Relaxed structures from a DFT study of W at the coincidence interface of Mo(110) with N-terminated TiN(111)

They can include metastable forms and reference structures, such as a clean host or a free molecule. Learned potentials proposed many of the starting structures, and made any amorphous part.

A slab (Mo83N52Ti39W), relaxed in r2SCAN with the first 40 atoms held:
175
Lattice="7.2762 2.5725 0 -1.819 12.8626 0 0 0 32.88" pbc="T T F"
Ti 1.447 0.794 12.41
Ti 2.827 3.326 12.444
Ti 5.783 3.336 12.438
Ti 1.125 11.125 12.406
Ti 4.052 11.103 12.439
Ti 2.544 13.684 12.387
Ti 5.472 13.695 12.376
Ti -0.108 3.313 12.483
Ti 4.223 5.902 12.506
Ti -0.28 8.522 12.495
Ti 5.615 8.504 12.55
Ti 1.272 5.947 12.568
Ti 2.655 8.497 12.605
N 1.364 2.379 13.618
N 4.292 2.438 13.577
N 1.12 12.862 13.637
N 5.439 15.36 13.578
N 2.763 4.922 13.72
N 5.657 4.893 13.733
N -0.326 10.363 13.742
N 4.077 12.933 13.737
N -0.099 4.889 13.768
N 4.308 7.502 13.803
N 2.532 10.395 13.789
N 5.403 10.395 13.829
N 1.118 7.726 13.937
Mo 1.327 3.854 15.044
Mo 4.039 3.883 15.068
Mo 5.771 6.43 15.09
Mo 2.882 6.502 15.072
Mo 1.113 11.383 15.127
Mo 5.624 13.909 15.115
Mo 2.06 1.147 15.241
Mo 6.667 3.719 15.226
Mo -0.511 8.806 15.199
Mo 3.935 11.397 15.161
Mo 2.918 13.994 15.183
Mo 0.17 6.25 15.302
Mo 4.79 8.903 15.285
Mo 2.164 9.014 15.379
W 5.628 8.504 5.568
N -0.212 5.118 6.373
N 4.217 7.672 6.389
N 5.593 10.137 6.391
N 1.363 2.539 6.511
N 4.31 2.511 6.495
N -0.308 10.174 6.522
N 1.097 12.776 6.494
N 4.052 12.757 6.513
N 5.431 15.362 6.488
N 2.761 5.111 6.552
N 5.706 5.138 6.588
N 1.226 7.611 6.636
N 2.684 10.17 6.603
Ti -0.083 1.609 7.312
Ti 2.842 1.623 7.289
Ti 4.235 4.182 7.33
Ti -0.384 11.915 7.295
Ti 2.55 11.939 7.326
Ti 3.959 14.49 7.293
Ti 1.325 4.19 7.358
Ti 2.726 6.765 7.423
Ti 1.151 9.366 7.376
Ti 5.492 11.946 7.363
Ti 5.67 6.662 7.63
Ti 4.008 9.417 7.647
Ti -0.107 6.834 7.689
N 1.422 0.796 8.773
N -0.109 3.385 8.835
N 2.82 3.382 8.798
N 5.764 3.366 8.796
N 1.156 11.051 8.825
N 4.112 11.052 8.839
N 2.55 13.636 8.773
N 5.495 13.624 8.778
N 1.288 5.933 8.858
N 4.213 5.953 8.86
N -0.244 8.486 8.856
N 2.709 8.486 8.892
N 5.632 8.499 8.918
Ti 1.356 2.482 9.957
Ti 4.314 2.481 9.959
Ti 5.708 5.035 10.014
Ti 2.771 5.084 10.016
Ti -0.302 10.19 9.998
Ti 1.095 12.777 9.965
Ti 4.026 12.758 9.972
Ti 5.435 15.335 9.953
Ti -0.169 5.081 10.132
Ti 1.279 7.655 10.123
Ti 2.634 10.212 10.061
Ti 5.598 10.188 10.132
Ti 4.203 7.66 10.156
N -0.064 1.621 11.2
N 2.866 1.64 11.166
N 4.266 4.197 11.231
N -0.348 11.929 11.172
N 2.581 11.945 11.216
N 5.525 11.942 11.249
N 3.987 14.501 11.162
N 1.339 4.202 11.274
N 5.678 6.763 11.316
N 1.192 9.367 11.316
N -0.193 6.789 11.353
N 2.736 6.775 11.352
N 4.112 9.36 11.352
Mo 2.982 2.505 17.337
Mo 5.729 2.488 17.34
Mo 0.259 2.511 17.374
Mo 2.099 5.074 17.388
Mo 4.808 5.091 17.383
Mo -0.623 12.755 17.374
Mo 2.094 12.762 17.408
Mo 4.816 12.761 17.418
Mo -0.646 5.048 17.469
Mo 1.176 7.621 17.495
Mo 3.908 7.618 17.484
Mo 0.255 10.206 17.455
Mo 3.001 10.228 17.52
Mo 5.719 10.215 17.494
Mo 2.084 1.205 19.627
Mo 1.201 3.77 19.638
Mo 3.923 3.773 19.626
Mo 6.642 3.776 19.619
Mo 2.978 14.069 19.646
Mo 0.276 6.336 19.683
Mo 3.009 6.339 19.664
Mo 5.74 6.335 19.655
Mo -0.659 8.915 19.678
Mo 2.079 8.92 19.695
Mo 4.818 8.909 19.698
Mo -1.579 11.501 19.653
Mo 1.146 11.498 19.663
Mo 3.883 11.502 19.68
Mo 0.261 2.483 21.861
Mo 2.984 2.487 21.877
Mo 5.71 2.481 21.883
Mo 2.093 5.045 21.887
Mo -0.636 5.054 21.89
Mo 4.815 5.054 21.866
Mo 1.182 7.627 21.895
Mo 3.91 7.627 21.898
Mo 0.268 10.217 21.884
Mo 2.996 10.207 21.889
Mo 5.724 10.215 21.902
Mo -0.652 12.786 21.865
Mo 2.086 12.803 21.882
Mo 4.816 12.789 21.887
Mo 2.106 1.187 24.101
Mo 1.193 3.776 24.11
Mo 3.939 3.761 24.126
Mo 6.642 3.789 24.051
Mo 0.27 6.344 24.139
Mo 3.004 6.344 24.139
Mo 5.746 6.344 24.149
Mo -0.66 8.914 24.117
Mo 4.809 8.913 24.144
Mo -1.576 11.524 24.123
Mo 1.16 11.484 24.062
Mo 3.867 11.509 24.134
Mo 2.994 14.067 24.147
Mo 2.067 8.918 24.155
Mo 0.357 2.429 26.229
Mo 3.066 2.567 26.186
Mo 4.878 5.049 26.211
Mo 2.113 5.06 26.234
Mo 0.167 10.249 26.237
Mo 2.93 10.213 26.215
Mo 5.695 10.197 26.237
Mo 4.742 12.678 26.202
Mo -0.632 5.046 26.26
Mo 1.171 7.638 26.258
Mo 3.909 7.629 26.258
Mo 0.59 12.75 26.399
Mo 5.355 15.372 26.407

A slab (Mo83N52Ti39W), relaxed in r2SCAN with the first 40 atoms held:
175
Lattice="7.2762 2.5725 0 -1.819 12.8626 0 0 0 32.88" pbc="T T F"
Ti 1.447 0.794 12.41
Ti 2.827 3.326 12.444
Ti 5.783 3.336 12.438
Ti 1.125 11.125 12.406
Ti 4.052 11.103 12.439
Ti 2.544 13.684 12.387
Ti 5.472 13.695 12.376
Ti -0.108 3.313 12.483
Ti 4.223 5.902 12.506
Ti -0.28 8.522 12.495
Ti 5.615 8.504 12.55
Ti 1.272 5.947 12.568
Ti 2.655 8.497 12.605
N 1.364 2.379 13.618
N 4.292 2.438 13.577
N 1.12 12.862 13.637
N 5.439 15.36 13.578
N 2.763 4.922 13.72
N 5.657 4.893 13.733
N -0.326 10.363 13.742
N 4.077 12.933 13.737
N -0.099 4.889 13.768
N 4.308 7.502 13.803
N 2.532 10.395 13.789
N 5.403 10.395 13.829
N 1.118 7.726 13.937
Mo 1.327 3.854 15.044
Mo 4.039 3.883 15.068
Mo 5.771 6.43 15.09
Mo 2.882 6.502 15.072
Mo 1.113 11.383 15.127
Mo 5.624 13.909 15.115
Mo 2.06 1.147 15.241
Mo 6.667 3.719 15.226
Mo -0.511 8.806 15.199
Mo 3.935 11.397 15.161
Mo 2.918 13.994 15.183
Mo 0.17 6.25 15.302
Mo 4.79 8.903 15.285
Mo 2.164 9.014 15.379
W 4.12 9.335 5.558
N 4.164 7.691 6.385
N 2.679 10.153 6.364
N 5.543 10.171 6.382
N 1.374 2.514 6.508
N 4.313 2.512 6.5
N 5.709 5.109 6.533
N -0.292 10.164 6.548
N 1.115 12.763 6.501
N 4.043 12.751 6.521
N 5.441 15.35 6.494
N -0.178 5.087 6.575
N 2.77 5.114 6.559
N 1.238 7.631 6.601
Ti -0.084 1.616 7.306
Ti 2.842 1.633 7.298
Ti 4.248 4.192 7.335
Ti -0.388 11.924 7.321
Ti 3.955 14.501 7.304
Ti 1.317 4.184 7.358
Ti -0.174 6.739 7.444
Ti 2.685 6.731 7.443
Ti 5.693 6.727 7.407
Ti 1.116 9.327 7.435
Ti 2.537 11.967 7.352
Ti 5.491 11.968 7.382
Ti 4.139 9.338 7.916
N 1.429 0.785 8.77
N -0.126 3.375 8.823
N 2.818 3.373 8.807
N 5.763 3.364 8.784
N -0.246 8.485 8.84
N 1.186 11.04 8.802
N 2.555 13.627 8.761
N 5.501 13.622 8.779
N 1.285 5.944 8.85
N 4.218 5.963 8.85
N 2.688 8.487 8.929
N 5.636 8.501 8.913
N 4.106 11.06 8.876
Ti 1.361 2.471 9.965
Ti 4.312 2.474 9.961
Ti 5.698 5.04 9.994
Ti 2.765 5.051 10.027
Ti -0.295 10.213 10.018
Ti 1.098 12.774 9.971
Ti 4.037 12.762 9.995
Ti 5.437 15.342 9.958
Ti -0.171 5.079 10.081
Ti 1.27 7.65 10.129
Ti 2.619 10.218 10.108
Ti 5.635 10.226 10.132
Ti 4.184 7.614 10.168
N -0.069 1.627 11.192
N 2.868 1.641 11.17
N 4.267 4.197 11.222
N -0.349 11.939 11.177
N 2.585 11.95 11.224
N 3.99 14.506 11.167
N 1.325 4.199 11.269
N 5.681 6.759 11.312
N 1.187 9.362 11.318
N 5.531 11.947 11.261
N -0.197 6.778 11.354
N 2.728 6.763 11.352
N 4.126 9.356 11.354
Mo 2.981 2.506 17.337
Mo 5.728 2.488 17.34
Mo 0.258 2.511 17.374
Mo 2.098 5.074 17.389
Mo 4.807 5.091 17.384
Mo -0.623 12.755 17.374
Mo 2.095 12.762 17.407
Mo 4.816 12.761 17.418
Mo -0.646 5.048 17.469
Mo 1.176 7.623 17.496
Mo 3.907 7.619 17.484
Mo 0.255 10.207 17.454
Mo 3 10.228 17.52
Mo 5.719 10.215 17.494
Mo 2.083 1.206 19.627
Mo 1.201 3.771 19.638
Mo 3.922 3.774 19.626
Mo 6.642 3.777 19.619
Mo 2.977 14.07 19.646
Mo 0.274 6.337 19.683
Mo 3.008 6.34 19.664
Mo 5.739 6.336 19.655
Mo -0.659 8.916 19.678
Mo 2.078 8.92 19.695
Mo 4.817 8.911 19.697
Mo -1.58 11.501 19.653
Mo 1.145 11.499 19.663
Mo 3.882 11.502 19.679
Mo 0.26 2.484 21.862
Mo 2.982 2.488 21.877
Mo 5.709 2.482 21.883
Mo 2.092 5.046 21.887
Mo -0.637 5.055 21.89
Mo 4.813 5.055 21.866
Mo 1.181 7.629 21.895
Mo 3.909 7.628 21.898
Mo 0.266 10.218 21.884
Mo 2.995 10.208 21.889
Mo 5.723 10.216 21.902
Mo -0.653 12.787 21.865
Mo 2.085 12.804 21.882
Mo 4.815 12.791 21.887
Mo 2.104 1.187 24.102
Mo 1.192 3.777 24.11
Mo 3.938 3.762 24.127
Mo 6.64 3.79 24.051
Mo 0.268 6.345 24.139
Mo 3.003 6.346 24.14
Mo 5.744 6.345 24.149
Mo -0.661 8.916 24.116
Mo 4.808 8.915 24.144
Mo -1.578 11.524 24.122
Mo 1.159 11.485 24.062
Mo 3.865 11.51 24.134
Mo 2.993 14.069 24.147
Mo 2.065 8.92 24.156
Mo 0.355 2.433 26.23
Mo 3.064 2.571 26.188
Mo 2.112 5.063 26.235
Mo 4.876 5.052 26.211
Mo 2.928 10.216 26.215
Mo 5.694 10.2 26.236
Mo 0.166 10.253 26.237
Mo 4.741 12.682 26.202
Mo -0.633 5.049 26.26
Mo 1.169 7.641 26.259
Mo 3.907 7.631 26.258
Mo 0.592 12.753 26.402
Mo 5.357 15.376 26.407

A slab (Mo82N52Ti39W), relaxed in r2SCAN with the first 40 atoms held:
174
Lattice="7.2762 2.5725 0 -1.819 12.8626 0 0 0 32.88" pbc="T T F"
Ti 1.447 0.794 12.41
Ti 2.827 3.326 12.444
Ti 5.783 3.336 12.438
Ti 1.125 11.125 12.406
Ti 4.052 11.103 12.439
Ti 2.544 13.684 12.387
Ti 5.472 13.695 12.376
Ti -0.108 3.313 12.483
Ti 4.223 5.902 12.506
Ti -0.28 8.522 12.495
Ti 5.615 8.504 12.55
Ti 1.272 5.947 12.568
Ti 2.655 8.497 12.605
N 1.364 2.379 13.618
N 4.292 2.438 13.577
N 1.12 12.862 13.637
N 5.439 15.36 13.578
N 2.763 4.922 13.72
N 5.657 4.893 13.733
N -0.326 10.363 13.742
N 4.077 12.933 13.737
N -0.099 4.889 13.768
N 4.308 7.502 13.803
N 2.532 10.395 13.789
N 5.403 10.395 13.829
N 1.118 7.726 13.937
Mo 1.327 3.854 15.044
Mo 4.039 3.883 15.068
Mo 5.771 6.43 15.09
Mo 2.882 6.502 15.072
Mo 1.113 11.383 15.127
Mo 5.624 13.909 15.115
Mo 2.06 1.147 15.241
Mo 6.667 3.719 15.226
Mo -0.511 8.806 15.199
Mo 3.935 11.397 15.161
Mo 2.918 13.994 15.183
Mo 0.17 6.25 15.302
Mo 4.79 8.903 15.285
Mo 2.164 9.014 15.379
N 1.363 2.516 6.519
N 4.303 2.508 6.507
N 5.699 5.094 6.538
N -0.302 10.194 6.533
N 1.09 12.778 6.503
N 4.032 12.771 6.515
N 5.425 15.36 6.5
N -0.176 5.085 6.577
N 2.76 5.092 6.558
N 1.231 7.635 6.587
N 4.165 7.645 6.587
N 2.636 10.193 6.555
N 5.572 10.198 6.574
Ti -0.105 1.63 7.283
Ti 2.834 1.625 7.273
Ti 1.299 4.21 7.331
Ti 4.235 4.208 7.304
Ti -0.384 11.911 7.28
Ti 2.557 11.912 7.297
Ti 5.499 11.915 7.321
Ti 3.953 14.485 7.274
Ti -0.235 6.782 7.385
Ti 2.702 6.784 7.379
Ti 5.639 6.787 7.36
Ti 1.163 9.346 7.35
Ti 4.104 9.349 7.372
N 1.432 0.797 8.807
N 2.82 3.378 8.849
N 5.766 3.375 8.823
N 1.159 11.055 8.845
N 2.554 13.647 8.806
N 5.497 13.635 8.82
N -0.118 3.372 8.877
N 1.287 5.933 8.917
N 4.218 5.938 8.902
N -0.246 8.485 8.899
N 2.691 8.492 8.92
N 5.624 8.498 8.921
N 4.093 11.053 8.874
Ti 1.372 2.464 9.946
Ti 5.439 15.339 9.95
Ti 4.321 2.475 9.951
Ti 5.705 5.049 9.968
Ti 2.76 5.056 10.002
Ti -0.304 10.201 9.984
Ti 2.642 10.196 10.017
Ti 5.59 10.205 10.05
Ti 1.105 12.769 9.954
Ti 4.034 12.773 9.964
Ti -0.167 5.067 10.06
Ti 1.248 7.635 10.095
Ti 4.176 7.643 10.088
N -0.066 1.634 11.196
N 2.874 1.64 11.173
N 4.273 4.204 11.227
N -0.345 11.935 11.176
N 2.589 11.936 11.207
N 5.526 11.935 11.243
N 3.993 14.505 11.169
N 1.329 4.203 11.272
N -0.212 6.778 11.333
N 2.728 6.773 11.337
N 5.67 6.769 11.3
N 1.194 9.359 11.295
N 4.12 9.353 11.33
Mo 2.982 2.506 17.338
Mo 5.728 2.489 17.34
Mo 0.259 2.511 17.375
Mo 2.099 5.073 17.388
Mo 4.808 5.09 17.383
Mo -0.624 12.756 17.373
Mo 2.094 12.763 17.407
Mo 4.815 12.762 17.417
Mo -0.645 5.048 17.468
Mo 1.177 7.623 17.493
Mo 3.909 7.619 17.484
Mo 0.254 10.207 17.453
Mo 2.999 10.229 17.518
Mo 5.719 10.215 17.492
Mo 2.082 1.206 19.626
Mo 1.2 3.771 19.637
Mo 3.923 3.775 19.624
Mo 6.641 3.776 19.619
Mo 2.976 14.069 19.646
Mo 0.274 6.337 19.682
Mo 3.008 6.34 19.664
Mo 5.74 6.336 19.657
Mo -0.659 8.916 19.677
Mo 2.078 8.92 19.694
Mo 4.816 8.911 19.696
Mo -1.581 11.5 19.651
Mo 1.144 11.498 19.662
Mo 3.881 11.502 19.679
Mo 0.261 2.483 21.865
Mo 2.982 2.489 21.877
Mo 5.707 2.483 21.881
Mo 2.093 5.048 21.886
Mo -0.637 5.055 21.89
Mo 4.813 5.056 21.864
Mo 1.182 7.629 21.894
Mo 3.911 7.629 21.897
Mo 0.267 10.216 21.88
Mo 2.996 10.209 21.889
Mo 5.724 10.216 21.902
Mo -0.654 12.786 21.865
Mo 2.083 12.806 21.886
Mo 4.814 12.79 21.886
Mo 6.634 3.788 24.049
W 2.098 1.181 24.116
Mo 1.193 3.78 24.111
Mo 3.934 3.762 24.126
Mo 0.271 6.347 24.139
Mo 3.005 6.348 24.139
Mo 5.745 6.346 24.15
Mo -0.657 8.916 24.114
Mo 4.812 8.917 24.144
Mo -1.58 11.516 24.112
Mo 1.16 11.481 24.063
Mo 3.867 11.51 24.135
Mo 2.988 14.069 24.146
Mo 2.069 8.92 24.155
Mo 0.367 2.448 26.236
Mo 3.063 2.584 26.2
Mo 2.116 5.071 26.239
Mo 4.881 5.054 26.21
Mo 2.937 10.214 26.217
Mo 5.698 10.206 26.235
Mo 0.181 10.261 26.233
Mo 4.756 12.697 26.194
Mo -0.631 5.054 26.26
Mo 1.173 7.643 26.259
Mo 3.911 7.633 26.258
Mo 0.632 12.759 26.419
Mo 5.399 15.393 26.396

A slab (Mo82N52Ti39W), relaxed in r2SCAN with the first 40 atoms held:
174
Lattice="7.2762 2.5725 0 -1.819 12.8626 0 0 0 32.88" pbc="T T F"
Ti 1.447 0.794 12.41
Ti 2.827 3.326 12.444
Ti 5.783 3.336 12.438
Ti 1.125 11.125 12.406
Ti 4.052 11.103 12.439
Ti 2.544 13.684 12.387
Ti 5.472 13.695 12.376
Ti -0.108 3.313 12.483
Ti 4.223 5.902 12.506
Ti -0.28 8.522 12.495
Ti 5.615 8.504 12.55
Ti 1.272 5.947 12.568
Ti 2.655 8.497 12.605
N 1.364 2.379 13.618
N 4.292 2.438 13.577
N 1.12 12.862 13.637
N 5.439 15.36 13.578
N 2.763 4.922 13.72
N 5.657 4.893 13.733
N -0.326 10.363 13.742
N 4.077 12.933 13.737
N -0.099 4.889 13.768
N 4.308 7.502 13.803
N 2.532 10.395 13.789
N 5.403 10.395 13.829
N 1.118 7.726 13.937
Mo 1.327 3.854 15.044
Mo 4.039 3.883 15.068
Mo 5.771 6.43 15.09
Mo 2.882 6.502 15.072
Mo 1.113 11.383 15.127
Mo 5.624 13.909 15.115
Mo 2.06 1.147 15.241
Mo 6.667 3.719 15.226
Mo -0.511 8.806 15.199
Mo 3.935 11.397 15.161
Mo 2.918 13.994 15.183
Mo 0.17 6.25 15.302
Mo 4.79 8.903 15.285
Mo 2.164 9.014 15.379
N 1.363 2.517 6.519
N 4.303 2.508 6.507
N 5.698 5.094 6.538
N -0.303 10.194 6.533
N 1.09 12.778 6.503
N 4.032 12.771 6.515
N 5.425 15.36 6.5
N -0.176 5.085 6.577
N 2.76 5.092 6.558
N 1.231 7.635 6.587
N 4.165 7.645 6.587
N 2.636 10.193 6.555
N 5.572 10.198 6.574
Ti -0.105 1.63 7.283
Ti 2.834 1.625 7.273
Ti 1.299 4.21 7.331
Ti 4.235 4.208 7.304
Ti -0.384 11.911 7.28
Ti 2.557 11.912 7.297
Ti 5.499 11.915 7.321
Ti 3.953 14.485 7.273
Ti -0.235 6.782 7.384
Ti 2.702 6.784 7.379
Ti 5.639 6.787 7.36
Ti 1.163 9.346 7.35
Ti 4.104 9.35 7.372
N 1.432 0.797 8.807
N 2.82 3.378 8.849
N 5.766 3.375 8.823
N 1.159 11.055 8.845
N 2.554 13.647 8.806
N 5.497 13.635 8.82
N -0.118 3.372 8.877
N 1.287 5.933 8.917
N 4.218 5.938 8.901
N -0.246 8.485 8.899
N 2.691 8.492 8.92
N 5.624 8.498 8.921
N 4.093 11.053 8.874
Ti 1.372 2.464 9.945
Ti 5.439 15.339 9.95
Ti 4.321 2.475 9.951
Ti 5.705 5.049 9.968
Ti 2.76 5.056 10.002
Ti -0.304 10.202 9.984
Ti 2.642 10.196 10.017
Ti 5.59 10.205 10.049
Ti 1.105 12.769 9.954
Ti 4.034 12.773 9.965
Ti -0.167 5.067 10.06
Ti 1.248 7.635 10.095
Ti 4.176 7.643 10.089
N -0.066 1.634 11.196
N 2.874 1.64 11.173
N 4.273 4.204 11.227
N -0.345 11.934 11.176
N 2.589 11.936 11.207
N 5.526 11.935 11.243
N 3.993 14.505 11.169
N 1.329 4.203 11.272
N -0.212 6.778 11.333
N 2.728 6.773 11.337
N 5.67 6.769 11.3
N 1.194 9.359 11.295
N 4.12 9.353 11.33
Mo 2.981 2.506 17.338
Mo 5.729 2.489 17.34
Mo 0.259 2.511 17.375
Mo 2.099 5.073 17.388
Mo 4.808 5.09 17.383
Mo -0.624 12.755 17.373
Mo 2.094 12.763 17.407
Mo 4.815 12.762 17.417
Mo -0.645 5.048 17.468
Mo 1.177 7.623 17.494
Mo 3.909 7.619 17.484
Mo 0.254 10.207 17.453
Mo 2.999 10.229 17.519
Mo 5.719 10.215 17.492
Mo 2.083 1.206 19.627
Mo 1.2 3.771 19.638
Mo 3.922 3.773 19.625
Mo 6.641 3.776 19.619
Mo 2.977 14.069 19.646
Mo 0.275 6.338 19.681
Mo 3.008 6.341 19.664
Mo 5.739 6.336 19.654
Mo -0.659 8.916 19.677
Mo 2.078 8.921 19.695
Mo 4.816 8.911 19.697
Mo -1.58 11.501 19.652
Mo 1.145 11.498 19.662
Mo 3.882 11.502 19.678
Mo 0.26 2.484 21.861
Mo 2.983 2.488 21.876
Mo 5.709 2.481 21.882
Mo 2.092 5.046 21.886
Mo -0.638 5.056 21.889
Mo 4.813 5.055 21.865
Mo 1.18 7.628 21.896
Mo 3.908 7.628 21.898
Mo 0.266 10.218 21.884
Mo 2.994 10.208 21.888
Mo 5.723 10.218 21.902
Mo -0.652 12.787 21.865
Mo 2.085 12.804 21.882
Mo 4.815 12.791 21.887
Mo 2.106 1.188 24.101
Mo 1.193 3.778 24.11
Mo 3.938 3.762 24.129
Mo 6.64 3.786 24.05
Mo 0.267 6.344 24.141
Mo 3.001 6.344 24.139
W 5.743 6.345 24.143
Mo -0.661 8.916 24.117
Mo 4.808 8.916 24.143
Mo -1.578 11.524 24.124
Mo 1.159 11.485 24.062
Mo 3.865 11.511 24.134
Mo 2.992 14.069 24.147
Mo 2.064 8.92 24.157
Mo 0.347 2.433 26.226
Mo 3.063 2.566 26.188
Mo 4.87 5.046 26.222
Mo 2.112 5.062 26.237
Mo 2.928 10.215 26.217
Mo 5.694 10.2 26.237
Mo 0.166 10.252 26.237
Mo 4.738 12.682 26.201
Mo -0.632 5.049 26.268
Mo 1.17 7.643 26.26
Mo 3.91 7.628 26.255
Mo 0.587 12.754 26.401
Mo 5.351 15.376 26.409

A slab (Mo82N52Ti39W), relaxed in r2SCAN with the first 40 atoms held:
174
Lattice="7.2762 2.5725 0 -1.819 12.8626 0 0 0 32.88" pbc="T T F"
Ti 1.447 0.794 12.41
Ti 2.827 3.326 12.444
Ti 5.783 3.336 12.438
Ti 1.125 11.125 12.406
Ti 4.052 11.103 12.439
Ti 2.544 13.684 12.387
Ti 5.472 13.695 12.376
Ti -0.108 3.313 12.483
Ti 4.223 5.902 12.506
Ti -0.28 8.522 12.495
Ti 5.615 8.504 12.55
Ti 1.272 5.947 12.568
Ti 2.655 8.497 12.605
N 1.364 2.379 13.618
N 4.292 2.438 13.577
N 1.12 12.862 13.637
N 5.439 15.36 13.578
N 2.763 4.922 13.72
N 5.657 4.893 13.733
N -0.326 10.363 13.742
N 4.077 12.933 13.737
N -0.099 4.889 13.768
N 4.308 7.502 13.803
N 2.532 10.395 13.789
N 5.403 10.395 13.829
N 1.118 7.726 13.937
Mo 1.327 3.854 15.044
Mo 4.039 3.883 15.068
Mo 5.771 6.43 15.09
Mo 2.882 6.502 15.072
Mo 1.113 11.383 15.127
Mo 5.624 13.909 15.115
Mo 2.06 1.147 15.241
Mo 6.667 3.719 15.226
Mo -0.511 8.806 15.199
Mo 3.935 11.397 15.161
Mo 2.918 13.994 15.183
Mo 0.17 6.25 15.302
Mo 4.79 8.903 15.285
Mo 2.164 9.014 15.379
N 1.363 2.516 6.519
N 4.303 2.508 6.507
N 5.698 5.094 6.539
N -0.303 10.194 6.533
N 1.09 12.778 6.503
N 4.032 12.771 6.515
N 5.425 15.36 6.501
N -0.176 5.085 6.578
N 2.76 5.092 6.558
N 1.231 7.635 6.588
N 4.165 7.645 6.587
N 2.636 10.193 6.556
N 5.572 10.198 6.575
Ti -0.105 1.63 7.283
Ti 2.834 1.625 7.274
Ti 1.299 4.21 7.331
Ti 4.235 4.208 7.304
Ti -0.384 11.911 7.281
Ti 2.557 11.912 7.298
Ti 5.498 11.915 7.322
Ti 3.952 14.485 7.274
Ti -0.235 6.781 7.385
Ti 2.702 6.784 7.379
Ti 5.639 6.787 7.36
Ti 1.163 9.346 7.351
Ti 4.104 9.349 7.373
N 1.432 0.797 8.808
N 2.82 3.378 8.849
N 5.766 3.375 8.823
N 1.159 11.055 8.846
N 2.554 13.647 8.806
N 5.497 13.635 8.821
N -0.118 3.372 8.877
N 1.287 5.933 8.917
N 4.218 5.938 8.902
N -0.246 8.485 8.899
N 2.691 8.492 8.921
N 5.625 8.498 8.921
N 4.093 11.053 8.874
Ti 1.372 2.464 9.946
Ti 4.321 2.475 9.951
Ti 5.705 5.048 9.968
Ti 2.76 5.056 10.002
Ti -0.303 10.201 9.985
Ti 2.642 10.196 10.018
Ti 5.591 10.205 10.05
Ti 1.105 12.769 9.954
Ti 4.034 12.773 9.965
Ti 5.439 15.339 9.95
Ti -0.167 5.066 10.06
Ti 1.249 7.635 10.095
Ti 4.177 7.643 10.089
N -0.066 1.634 11.197
N 2.874 1.64 11.173
N 4.273 4.204 11.227
N -0.345 11.935 11.176
N 2.589 11.936 11.207
N 5.526 11.935 11.243
N 3.993 14.505 11.169
N 1.329 4.203 11.272
N -0.211 6.778 11.333
N 2.729 6.773 11.337
N 5.67 6.769 11.3
N 1.194 9.359 11.295
N 4.12 9.353 11.33
Mo 2.98 2.504 17.339
Mo 5.726 2.487 17.34
Mo 0.257 2.509 17.376
Mo 2.097 5.071 17.388
Mo 4.806 5.088 17.383
Mo -0.626 12.754 17.373
Mo 2.092 12.761 17.407
Mo 4.813 12.76 17.417
Mo -0.647 5.045 17.468
Mo 1.174 7.62 17.493
Mo 3.907 7.616 17.484
Mo 0.251 10.205 17.453
Mo 2.997 10.226 17.518
Mo 5.717 10.212 17.491
Mo 2.079 1.201 19.628
Mo 1.196 3.766 19.638
Mo 3.918 3.769 19.626
Mo 6.637 3.772 19.619
Mo 2.973 14.065 19.646
Mo 0.27 6.332 19.682
Mo 3.004 6.335 19.664
Mo 5.736 6.331 19.656
Mo -0.663 8.911 19.677
Mo 2.074 8.914 19.692
Mo 4.812 8.906 19.696
Mo -1.584 11.498 19.651
Mo 1.141 11.494 19.662
Mo 3.878 11.497 19.677
Mo 0.254 2.476 21.864
Mo 2.976 2.481 21.879
Mo 5.702 2.477 21.883
Mo -0.642 5.048 21.89
Mo 2.086 5.039 21.887
Mo 4.807 5.048 21.866
Mo 1.176 7.622 21.895
Mo 3.904 7.62 21.896
Mo 0.262 10.211 21.88
Mo 2.988 10.201 21.886
Mo 5.718 10.209 21.902
Mo -0.659 12.78 21.866
Mo 2.079 12.798 21.883
Mo 4.809 12.784 21.884
Mo 2.095 1.175 24.108
Mo 1.185 3.769 24.111
Mo 3.929 3.753 24.128
Mo 6.633 3.78 24.052
Mo 0.263 6.338 24.139
Mo 2.997 6.338 24.139
Mo -0.666 8.91 24.115
Mo 4.802 8.907 24.141
Mo -1.588 11.51 24.118
Mo 1.153 11.478 24.065
W 3.859 11.5 24.125
Mo 2.985 14.057 24.147
Mo 5.738 6.337 24.15
Mo 2.06 8.912 24.156
Mo 0.35 2.429 26.234
Mo 3.051 2.572 26.196
Mo 4.87 5.041 26.211
Mo 2.106 5.057 26.236
Mo 0.165 10.25 26.236
Mo 2.926 10.209 26.223
Mo 5.683 10.199 26.233
Mo 4.748 12.678 26.217
Mo -0.641 5.042 26.26
Mo 1.164 7.633 26.259
Mo 3.902 7.622 26.258
Mo 0.595 12.752 26.41
Mo 5.368 15.373 26.408
